Relaxed structures from a DFT study of interstitial H near the interface of orthorhombic Hf0.5Zr0.5O2(100) on amorphous SiO2

They can include metastable forms and reference structures, such as a clean host or a free molecule. Learned potentials proposed many of the starting structures, and made any amorphous part.

A periodic cell (HHf25O174Si37Zr25, charge +1), relaxed in r2SCAN:
262
Lattice="11.3069 0 0 0.0483 11.343 0 0 0 25.8547" pbc="T T T"
O 9.697 7.989 0.006
O 6.721 1.08 0.145
O 2.88 5.999 0.146
O 11.193 10.279 0.054
O 4.939 7.679 0.236
O 7.261 8.85 0.247
O 9.314 1.875 0.267
O 0.37 6.796 0.313
O 2.489 10.958 0.309
O 4.907 4.141 0.38
Zr 9.137 4.12 0.954
Hf 1.121 5.012 1.001
Zr 2.353 1.824 1.086
Hf 3.557 9.293 1.058
Zr 11.29 8.606 1.206
Zr 4.647 5.847 1.299
Zr 6.831 10.702 1.27
Hf 10.441 0.615 1.444
Hf 5.92 2.799 1.356
Hf 8.232 7.399 1.39
O 4.24 1.603 1.727
O 8.792 10.754 1.731
O 10.947 3.666 1.824
O 6.601 6.202 1.845
O 1.867 8.464 1.877
O 7.693 3.323 2.429
O 5.307 10.079 2.383
O 0.928 1.086 2.462
O 2.031 3.381 2.476
O 3.164 5.567 2.631
O 8.903 5.608 2.577
O 9.907 7.928 2.564
O 6.467 1.032 2.735
O 4.157 7.903 2.656
O 11.026 10.243 2.695
O 0.688 6.116 2.906
O 5.282 4.051 2.986
O 7.484 8.684 2.952
O 2.997 10.757 2.99
O 9.781 1.623 3.108
Zr 4.599 0.508 3.622
Zr 2.431 7.33 3.634
Zr 0.234 2.862 3.659
Zr 7.068 5.124 3.653
Zr 9.265 9.698 3.738
Hf 7.938 1.821 4.031
Hf 3.438 4.085 4.034
Hf 10.297 6.313 4.025
Hf 5.656 8.591 3.96
Hf 1.257 10.871 4
O 3.506 1.995 4.443
O 10.326 4.251 4.512
O 5.82 6.534 4.455
O 1.245 8.794 4.489
O 8.088 11.109 4.516
O 0.509 1.278 5.029
O 5.065 10.344 5.018
O 7.292 3.567 5.061
O 2.759 5.818 5.115
O 9.57 8.097 5.061
O 1.68 3.558 5.239
O 8.474 5.837 5.216
O 6.186 1.302 5.335
O 3.942 8.088 5.256
O 10.72 10.382 5.282
O 4.687 4.257 5.716
O 0.198 6.526 5.702
O 6.963 8.815 5.662
O 2.487 11.085 5.704
O 9.174 2.024 5.751
Zr 2.311 1.805 6.301
Zr 9.101 4.091 6.32
Zr 4.578 6.355 6.296
Zr 0.075 8.633 6.293
Zr 6.854 10.896 6.3
Hf 10.363 0.638 6.627
Hf 8.12 7.434 6.604
Hf 3.656 9.684 6.623
Hf 5.859 2.884 6.676
Hf 1.367 5.14 6.672
O 6.434 6.232 7.102
O 1.932 8.566 7.125
O 4.141 1.74 7.181
O 10.951 3.983 7.161
O 8.682 10.836 7.167
O 0.831 1.133 7.602
O 9.895 7.958 7.645
O 7.627 3.438 7.727
O 3.149 5.665 7.697
O 5.408 10.241 7.661
O 8.78 5.698 7.848
O 11.037 10.225 7.84
O 1.995 3.4 7.944
O 4.284 7.987 7.863
O 6.532 1.167 7.985
O 0.753 6.277 8.341
O 7.513 8.57 8.322
O 9.767 1.759 8.423
O 5.237 3.958 8.426
O 3.065 10.823 8.374
Zr 6.942 5.229 8.932
Zr 2.511 7.444 8.896
Zr 9.216 9.751 8.905
Zr 4.751 0.65 8.981
Zr 0.179 2.896 8.969
Hf 10.212 6.434 9.194
Hf 1.222 10.836 9.16
Hf 5.704 8.716 9.304
Hf 7.934 1.938 9.37
Hf 3.424 4.05 9.368
O 5.694 6.62 9.684
O 1.208 8.779 9.651
O 10.305 4.369 9.821
O 3.528 1.979 9.992
O 8.28 11.288 9.969
O 0.63 1.225 10.121
O 9.608 8.17 10.24
O 2.727 5.839 10.268
O 5.156 10.474 10.267
O 7.301 3.717 10.424
O 8.412 5.994 10.411
O 10.714 10.397 10.377
O 3.894 8.219 10.548
O 6.188 1.469 10.647
O 1.602 3.56 10.638
O 7.03 8.965 10.94
O 11.313 6.563 11.024
O 4.661 4.31 11.063
O 2.26 10.848 11.132
O 9.17 2.221 11.152
Zr 2.184 1.565 11.534
Zr 9.044 4.298 11.513
Zr 4.455 6.421 11.467
Zr 0.144 8.684 11.463
Hf 10.011 0.431 11.688
Zr 6.748 10.974 11.703
Hf 1.236 5.287 11.872
Hf 8.246 7.58 11.85
Hf 5.907 3.06 12.135
O 6.39 6.407 12.164
O 1.842 8.239 12.297
Hf 3.363 9.526 12.332
O 10.872 4.011 12.522
O 0.279 1.5 12.629
O 8.478 11.126 12.603
O 3.012 5.827 12.857
O 9.899 8.209 12.896
O 3.483 0.999 12.978
O 8.785 5.833 13.01
O 10.992 10.352 12.963
O 5.179 10.401 13.112
O 6.095 1.284 13.163
O 7.454 3.834 13.243
O 4.62 7.775 13.194
O 1.903 3.296 13.278
Si 0.288 2.895 13.425
O 7.297 8.325 13.534
O 4.539 3.438 13.599
Si 6.113 7.274 13.581
Si 4.802 0.516 13.807
O 0.799 5.874 13.793
Si 10.345 9.303 14.036
Si 7.815 5.179 14.163
O 2.705 9.882 14.189
Si 2.277 6.141 14.348
Si 3.165 3.525 14.404
O 6.495 6.058 14.628
O 0.311 8.734 14.837
O 11.05 2.711 14.883
O 9.209 9.621 15.142
O 2.887 4.9 15.198
O 2.543 7.461 15.215
Si 1.881 8.946 15.2
O 4.754 0.672 15.433
O 2.855 2.357 15.488
O 8.693 4.985 15.501
O 0.363 0.293 15.972
Si 11.074 1.772 16.196
Si 4.088 1.83 16.386
O 9.525 7.359 16.45
O 9.519 1.586 16.59
O 5.049 3.144 16.566
Si 9.218 8.948 16.633
Si 9.416 5.772 16.731
O 1.791 9.563 16.718
O 10.812 5.011 17.053
Si 0.544 10.503 17.151
O 0.56 2.628 17.317
O 7.495 3.051 17.349
O 7.793 9.141 17.431
O 10.451 9.69 17.408
Si 6.037 3.56 17.778
O 3.647 1.397 17.895
Si 8.714 2.156 17.863
Si 11.094 3.807 18.115
O 8.638 5.57 18.119
O 6.095 5.134 18.18
O 0.785 0.009 18.505
O 8.129 0.901 18.681
O 9.748 3.088 18.708
Si 7.099 8.906 18.905
Si 7.343 5.797 19.017
O 5.557 2.715 19.076
O 5.488 9.084 19.2
O 0.68 4.329 19.331
O 7.303 7.369 19.31
Si 4.224 1.849 19.357
O 1.254 6.924 19.671
O 7.85 9.925 19.916
Si 8.468 0.046 20
Si 0.326 10.969 19.987
O 0.563 9.395 20.095
O 4.637 0.53 20.176
O 10.092 11.289 20.208
Si 1.159 5.455 20.348
O 3.278 2.682 20.402
O 7.496 5.048 20.438
O 3.094 8.728 20.405
Si 1.555 8.243 20.568
Si 4.7 8.791 20.607
O 2.642 5.148 20.891
O 1.079 0.455 21.115
O 5.086 4.388 21.194
O 7.905 0.865 21.252
O 5.203 7.439 21.349
Si 3.57 3.954 21.395
Si 4.682 0.148 21.743
Si 6.591 4.619 21.699
O 0.193 5.52 21.653
O 5.061 9.927 21.719
O 1.095 7.936 22.098
O 7.189 3.246 22.282
Si 7.221 1.653 22.44
O 3.29 0.411 22.505
Si 1.695 0.642 22.57
O 5.722 1.047 22.604
O 6.51 5.766 22.843
Si 0.467 6.616 22.822
Si 5.477 7.017 22.892
O 3.359 3.727 23.005
O 1.423 2.119 23.193
O 4.101 6.677 23.655
O 10.421 6.768 23.684
O 6.181 8.217 23.746
O 1.19 10.925 23.671
O 8.095 1.391 23.782
O 1.628 6.184 23.848
Si 2.511 2.92 24.106
H 3.923 1.079 24.458
Si 2.829 6.942 24.654
O 3.471 1.808 24.904
O 2.658 8.473 25.151
Si 5.881 8.691 25.243
Si 7.931 1.909 25.279
Si 10.22 6.444 25.274
Si 1.128 11.1 25.264
O 1.97 3.515 25.537
O 10.737 4.801 25.545
O 7.454 3.413 25.643
O 5.209 10.128 25.597
O 0.619 1.238 25.784
O 8.675 5.89 25.815

A periodic cell (HHf25O174Si37Zr25, net moment 1 μB), relaxed in r2SCAN:
262
Lattice="11.3069 0 0 0.0483 11.343 0 0 0 25.8547" pbc="T T T"
O 9.711 7.969 0.009
O 6.718 1.071 0.14
O 2.896 5.986 0.135
O 11.198 10.247 0.055
O 4.946 7.667 0.231
O 7.27 8.84 0.24
O 9.31 1.862 0.276
O 0.384 6.772 0.318
O 2.489 10.948 0.293
O 4.915 4.133 0.377
Zr 9.141 4.112 0.959
Hf 1.141 4.981 1.028
Zr 2.348 1.813 1.071
Hf 3.563 9.291 1.059
Zr 11.292 8.58 1.218
Zr 4.647 5.836 1.306
Zr 6.835 10.694 1.278
Hf 5.912 2.79 1.367
Hf 8.231 7.387 1.392
Hf 10.444 0.602 1.451
O 8.803 10.738 1.734
O 4.254 1.617 1.753
O 10.955 3.658 1.827
O 6.603 6.202 1.844
O 1.878 8.454 1.865
O 7.684 3.315 2.441
O 5.291 10.067 2.371
O 0.922 1.075 2.47
O 2.038 3.365 2.503
O 3.13 5.559 2.609
O 8.913 5.596 2.573
O 9.892 7.925 2.569
O 6.495 0.994 2.732
O 4.163 7.883 2.654
O 11.033 10.228 2.695
O 0.677 6.143 2.916
O 7.473 8.7 2.948
O 5.266 4.079 2.982
O 2.985 10.743 2.982
O 9.77 1.615 3.109
Zr 4.587 0.52 3.6
Zr 7.067 5.126 3.65
Zr 2.423 7.328 3.628
Zr 0.234 2.853 3.656
Zr 9.258 9.702 3.729
Hf 7.933 1.82 4.033
Hf 3.425 4.082 4.028
Hf 10.289 6.314 4.03
Hf 5.648 8.594 3.959
Hf 1.254 10.87 3.999
O 3.502 1.999 4.464
O 10.331 4.26 4.526
O 5.818 6.543 4.466
O 1.238 8.792 4.488
O 8.094 11.111 4.534
O 0.502 1.274 5.044
O 5.063 10.345 5.019
O 7.286 3.569 5.072
O 2.757 5.817 5.11
O 9.566 8.1 5.065
O 8.467 5.846 5.223
O 6.185 1.31 5.339
O 1.669 3.566 5.253
O 3.933 8.093 5.257
O 10.713 10.385 5.283
O 4.687 4.261 5.72
O 0.196 6.531 5.713
O 6.962 8.818 5.666
O 2.484 11.082 5.706
O 9.175 2.027 5.756
Zr 2.309 1.807 6.29
Zr 9.1 4.093 6.308
Zr 4.579 6.353 6.282
Zr 0.073 8.635 6.283
Zr 6.849 10.898 6.288
Hf 10.364 0.638 6.621
Hf 8.118 7.437 6.599
Hf 3.657 9.686 6.615
Hf 5.857 2.888 6.673
Hf 1.363 5.14 6.668
O 6.431 6.237 7.111
O 1.931 8.566 7.128
O 4.141 1.742 7.193
O 10.948 3.986 7.175
O 8.678 10.84 7.177
O 0.825 1.137 7.614
O 7.623 3.443 7.739
O 3.144 5.668 7.699
O 9.89 7.964 7.65
O 5.405 10.244 7.666
O 11.036 10.226 7.84
O 8.779 5.703 7.853
O 4.283 7.992 7.869
O 6.53 1.17 7.993
O 1.992 3.405 7.956
O 0.75 6.282 8.349
O 7.51 8.574 8.332
O 9.762 1.761 8.433
O 5.235 3.966 8.433
O 3.063 10.827 8.378
Zr 6.94 5.236 8.925
Zr 2.507 7.447 8.886
Zr 9.213 9.756 8.898
Zr 4.745 0.654 8.973
Zr 0.174 2.899 8.964
Hf 10.208 6.441 9.189
Hf 1.217 10.845 9.152
Hf 5.699 8.723 9.299
Hf 7.929 1.947 9.364
Hf 3.42 4.057 9.36
O 5.691 6.626 9.693
O 1.211 8.786 9.655
O 10.305 4.376 9.83
O 3.527 1.985 9.999
O 8.281 11.295 9.982
O 0.628 1.229 10.129
O 9.607 8.175 10.245
O 2.726 5.844 10.271
O 5.155 10.479 10.271
O 7.297 3.723 10.433
O 8.409 6.001 10.415
O 10.712 10.402 10.375
O 1.598 3.565 10.647
O 3.891 8.225 10.559
O 6.187 1.475 10.652
O 11.313 6.57 11.028
O 7.026 8.969 10.951
O 4.657 4.314 11.07
O 2.263 10.853 11.136
O 9.167 2.229 11.158
Zr 2.182 1.572 11.53
Zr 9.044 4.304 11.508
Zr 4.458 6.424 11.465
Zr 0.144 8.691 11.456
Hf 10.004 0.437 11.681
Zr 6.751 10.981 11.698
Hf 8.246 7.585 11.848
Hf 1.235 5.292 11.867
Hf 5.907 3.066 12.127
O 6.393 6.406 12.17
O 1.837 8.249 12.308
Hf 3.363 9.529 12.319
O 10.87 4.019 12.528
O 0.273 1.504 12.632
O 8.479 11.131 12.61
O 3.009 5.832 12.858
O 9.9 8.213 12.898
O 3.479 1.01 12.985
O 8.787 5.838 13.013
O 10.993 10.36 12.96
O 5.176 10.405 13.109
O 6.094 1.289 13.165
O 7.452 3.836 13.248
O 4.622 7.773 13.202
O 1.901 3.299 13.285
Si 0.286 2.899 13.423
O 7.299 8.324 13.543
O 4.542 3.444 13.605
Si 6.115 7.274 13.584
Si 4.8 0.52 13.801
O 0.796 5.878 13.796
Si 10.347 9.311 14.029
Si 7.815 5.181 14.159
O 2.713 9.887 14.19
Si 2.275 6.146 14.345
Si 3.166 3.531 14.402
O 6.498 6.059 14.635
O 0.31 8.749 14.843
O 11.049 2.715 14.885
O 9.212 9.629 15.14
O 2.886 4.905 15.2
O 2.538 7.464 15.218
Si 1.884 8.952 15.195
O 4.756 0.673 15.431
O 2.859 2.367 15.494
O 8.697 4.985 15.498
O 0.372 0.296 15.97
Si 11.084 1.775 16.194
Si 4.095 1.832 16.382
O 9.531 7.362 16.449
O 9.532 1.581 16.601
O 5.063 3.141 16.567
Si 9.224 8.952 16.626
Si 9.423 5.774 16.723
O 1.795 9.566 16.719
O 10.821 5.016 17.048
Si 0.549 10.505 17.148
O 0.571 2.633 17.314
O 7.51 3.048 17.354
O 7.796 9.143 17.424
O 10.453 9.694 17.407
Si 6.049 3.553 17.779
O 3.656 1.395 17.892
Si 8.731 2.157 17.872
Si 11.108 3.814 18.111
O 8.648 5.569 18.113
O 6.105 5.128 18.181
O 0.784 0.017 18.502
O 8.146 0.906 18.697
O 9.764 3.094 18.711
Si 7.107 8.904 18.898
Si 7.355 5.794 19.013
O 5.573 2.703 19.074
O 5.497 9.079 19.197
O 0.699 4.338 19.322
O 7.313 7.366 19.3
Si 4.236 1.842 19.355
O 1.281 6.925 19.672
O 7.862 9.918 19.909
Si 8.48 0.038 20.01
Si 0.341 10.969 19.988
O 0.589 9.396 20.08
O 4.643 0.521 20.173
O 10.104 11.276 20.218
Si 1.177 5.457 20.348
O 3.292 2.68 20.395
O 7.513 5.048 20.433
O 3.111 8.729 20.424
Si 1.57 8.244 20.574
Si 4.72 8.785 20.613
O 2.658 5.142 20.889
O 1.092 0.455 21.114
O 5.104 4.383 21.179
O 7.912 0.84 21.267
O 5.226 7.433 21.347
Si 3.589 3.949 21.393
O 0.204 5.522 21.645
Si 4.694 0.141 21.742
Si 6.607 4.614 21.693
O 5.097 9.925 21.713
O 1.086 7.939 22.095
O 7.209 3.237 22.261
Si 7.23 1.647 22.447
O 3.298 0.377 22.499
Si 1.706 0.629 22.577
O 5.723 1.056 22.597
O 6.525 5.757 22.837
Si 0.475 6.611 22.826
Si 5.491 7.009 22.895
O 3.389 3.715 22.996
O 1.456 2.111 23.191
O 4.112 6.662 23.642
O 10.431 6.751 23.689
O 6.191 8.21 23.745
O 1.183 10.915 23.666
O 8.098 1.391 23.787
O 1.649 6.18 23.83
Si 2.545 2.91 24.108
H 3.971 1.077 24.458
Si 2.844 6.932 24.653
O 3.513 1.804 24.898
O 2.673 8.465 25.134
Si 5.888 8.682 25.246
Si 7.93 1.905 25.29
Si 10.234 6.421 25.285
Si 1.12 11.084 25.265
O 1.989 3.514 25.52
O 10.741 4.781 25.549
O 7.456 3.409 25.643
O 5.209 10.118 25.587
O 0.593 1.216 25.778
O 8.679 5.882 25.811

A periodic cell (HHf25O174Si37Zr25, net moment 1 μB), relaxed in r2SCAN:
262
Lattice="11.3069 0 0 0.0483 11.343 0 0 0 25.8547" pbc="T T T"
O 9.71 7.955 0.047
O 2.895 5.957 0.102
O 11.21 10.239 0.072
O 6.742 1.015 0.18
O 9.332 1.842 0.237
O 4.947 7.627 0.213
O 7.282 8.793 0.241
O 4.906 4.088 0.344
O 0.402 6.789 0.293
O 2.51 10.921 0.303
Zr 9.16 4.09 0.909
Hf 1.139 5.016 1.029
Hf 3.573 9.244 1.026
Zr 2.349 1.804 1.095
Zr 11.274 8.569 1.238
Zr 4.639 5.782 1.281
Zr 6.842 10.609 1.308
Hf 10.446 0.607 1.446
Hf 5.925 2.768 1.358
Hf 8.217 7.322 1.442
O 4.235 1.587 1.733
O 8.817 10.767 1.736
O 10.993 3.613 1.787
O 6.594 6.154 1.782
O 1.879 8.449 1.855
O 7.683 3.296 2.424
O 5.242 10.069 2.364
O 0.926 1.068 2.465
O 2.046 3.347 2.494
O 9.02 5.498 2.483
O 3.096 5.55 2.579
O 4.164 7.863 2.643
O 9.876 7.93 2.604
O 11.03 10.232 2.704
O 6.461 0.999 2.756
O 5.242 4.074 2.936
O 0.659 6.136 2.895
O 7.437 8.842 2.88
O 2.977 10.765 3.014
O 9.779 1.622 3.109
Zr 4.585 0.496 3.616
Zr 0.224 2.857 3.65
Zr 7.107 5.164 3.61
Zr 2.419 7.323 3.614
Zr 9.254 9.719 3.728
Hf 7.924 1.837 4.028
Hf 3.441 4.08 4.012
Hf 10.245 6.318 4.018
Hf 5.649 8.575 3.951
Hf 1.248 10.87 4.005
O 3.513 1.996 4.453
O 10.337 4.24 4.517
O 5.784 6.542 4.471
O 1.238 8.789 4.482
O 8.102 11.127 4.542
O 0.509 1.278 5.033
O 5.072 10.336 5.014
O 7.295 3.57 5.085
O 2.759 5.813 5.091
O 9.551 8.113 5.073
O 1.681 3.556 5.242
O 3.916 8.1 5.246
O 6.182 1.302 5.344
O 8.508 5.818 5.25
O 10.719 10.382 5.289
O 6.966 8.811 5.649
O 4.678 4.251 5.714
O 0.193 6.53 5.689
O 2.485 11.086 5.715
O 9.179 2.021 5.753
Zr 2.316 1.81 6.292
Zr 9.101 4.077 6.316
Zr 4.584 6.352 6.262
Zr 0.07 8.625 6.277
Zr 6.857 10.896 6.288
Hf 10.365 0.637 6.619
Hf 1.362 5.142 6.649
Hf 8.121 7.429 6.592
Hf 3.656 9.682 6.612
Hf 5.869 2.894 6.66
O 6.434 6.229 7.106
O 1.927 8.57 7.126
O 4.143 1.744 7.186
O 10.957 3.985 7.169
O 8.681 10.84 7.179
O 0.83 1.134 7.602
O 9.892 7.957 7.648
O 7.628 3.438 7.744
O 3.139 5.667 7.685
O 5.406 10.242 7.657
O 11.037 10.221 7.839
O 1.998 3.398 7.945
O 8.777 5.697 7.86
O 4.284 7.99 7.861
O 6.535 1.165 7.989
O 0.749 6.28 8.335
O 7.511 8.574 8.322
O 9.767 1.762 8.429
O 5.238 3.965 8.426
O 3.067 10.823 8.379
Zr 6.941 5.234 8.923
Zr 2.509 7.441 8.876
Zr 9.218 9.75 8.895
Zr 4.75 0.653 8.967
Zr 0.181 2.897 8.959
Hf 1.221 10.836 9.148
Hf 10.21 6.435 9.186
Hf 3.425 4.056 9.35
Hf 5.701 8.719 9.292
Hf 7.933 1.943 9.363
O 5.693 6.625 9.688
O 1.213 8.778 9.653
O 10.308 4.37 9.826
O 3.533 1.983 9.994
O 8.289 11.29 9.982
O 0.636 1.223 10.117
O 9.608 8.17 10.242
O 2.728 5.84 10.263
O 5.161 10.476 10.262
O 7.298 3.719 10.43
O 8.411 5.996 10.415
O 10.716 10.396 10.373
O 6.19 1.471 10.647
O 1.6 3.561 10.638
O 3.893 8.223 10.554
O 7.028 8.964 10.945
O 11.316 6.564 11.022
O 4.659 4.312 11.063
O 2.263 10.846 11.132
O 9.168 2.224 11.156
Zr 2.184 1.566 11.522
Zr 9.045 4.299 11.506
Zr 4.458 6.421 11.46
Zr 0.146 8.685 11.453
Hf 10 0.429 11.678
Zr 6.75 10.975 11.694
Hf 8.246 7.58 11.845
Hf 1.237 5.285 11.862
Hf 5.907 3.061 12.121
O 6.392 6.401 12.166
O 1.838 8.243 12.306
Hf 3.362 9.524 12.317
O 10.871 4.014 12.523
O 0.274 1.498 12.621
O 8.477 11.125 12.61
O 3.01 5.826 12.852
O 9.901 8.206 12.894
O 3.477 1.002 12.978
O 8.787 5.832 13.011
O 10.992 10.354 12.958
O 5.175 10.399 13.103
O 6.092 1.284 13.161
O 7.451 3.829 13.243
O 4.621 7.767 13.198
O 1.901 3.294 13.277
Si 0.286 2.891 13.416
O 7.298 8.319 13.539
O 4.541 3.437 13.598
Si 6.115 7.268 13.58
Si 4.798 0.514 13.796
O 0.797 5.872 13.79
Si 10.347 9.303 14.026
Si 7.815 5.174 14.156
O 2.713 9.881 14.189
Si 2.276 6.14 14.34
Si 3.164 3.525 14.396
O 6.498 6.053 14.632
O 0.311 8.741 14.84
O 11.048 2.704 14.877
O 9.211 9.617 15.136
O 2.886 4.899 15.193
O 2.539 7.457 15.214
Si 1.884 8.946 15.194
O 4.749 0.662 15.426
O 2.854 2.359 15.486
O 8.695 4.973 15.494
O 0.368 0.287 15.967
Si 11.08 1.767 16.189
Si 4.086 1.821 16.377
O 9.532 7.348 16.446
O 9.527 1.576 16.595
O 5.058 3.126 16.563
Si 9.223 8.939 16.621
Si 9.42 5.761 16.721
O 1.793 9.56 16.717
O 10.818 5.005 17.049
Si 0.545 10.498 17.146
O 0.567 2.623 17.309
O 7.502 3.031 17.361
O 7.795 9.126 17.418
O 10.451 9.684 17.403
Si 6.04 3.536 17.779
O 3.64 1.388 17.886
Si 8.728 2.142 17.872
Si 11.105 3.801 18.111
O 8.639 5.552 18.106
O 6.094 5.113 18.173
O 0.775 0.013 18.5
O 8.15 0.887 18.694
O 9.761 3.08 18.71
Si 7.107 8.886 18.891
Si 7.345 5.776 19.005
O 5.556 2.688 19.073
O 5.498 9.069 19.188
O 0.695 4.323 19.323
O 7.307 7.347 19.293
Si 4.217 1.829 19.353
O 1.292 6.907 19.663
O 7.868 9.895 19.903
Si 8.479 0.017 20.007
Si 0.337 10.951 19.984
O 0.591 9.378 20.054
O 4.618 0.502 20.164
O 10.102 11.257 20.222
Si 1.172 5.444 20.349
O 3.277 2.663 20.4
O 7.498 5.02 20.42
O 3.115 8.717 20.412
Si 1.574 8.231 20.56
Si 4.723 8.774 20.604
O 2.647 5.121 20.904
O 1.088 0.425 21.12
O 5.095 4.349 21.197
O 7.902 0.815 21.262
O 5.232 7.419 21.332
Si 3.576 3.926 21.407
O 0.185 5.528 21.634
Si 4.681 0.127 21.735
Si 6.604 4.586 21.689
O 5.095 9.913 21.707
O 1.087 7.939 22.081
O 7.22 3.215 22.257
Si 7.221 1.624 22.443
O 3.291 0.362 22.503
Si 1.698 0.607 22.582
O 5.707 1.052 22.581
O 6.533 5.737 22.824
Si 0.467 6.616 22.814
Si 5.499 6.988 22.878
O 3.367 3.692 23.01
O 1.436 2.089 23.193
O 4.116 6.635 23.616
O 10.432 6.776 23.686
O 6.199 8.184 23.732
O 1.19 10.89 23.677
O 8.073 1.346 23.787
O 1.646 6.166 23.804
Si 2.519 2.888 24.12
H 3.924 1.037 24.467
Si 2.847 6.909 24.623
O 3.478 1.772 24.906
O 2.69 8.442 25.107
Si 5.907 8.639 25.24
Si 7.924 1.853 25.294
Si 10.227 6.433 25.279
Si 1.14 11.058 25.277
O 1.978 3.487 25.543
O 10.76 4.798 25.54
O 7.442 3.36 25.638
O 5.231 10.076 25.588
O 0.636 1.202 25.779
O 8.675 5.867 25.771
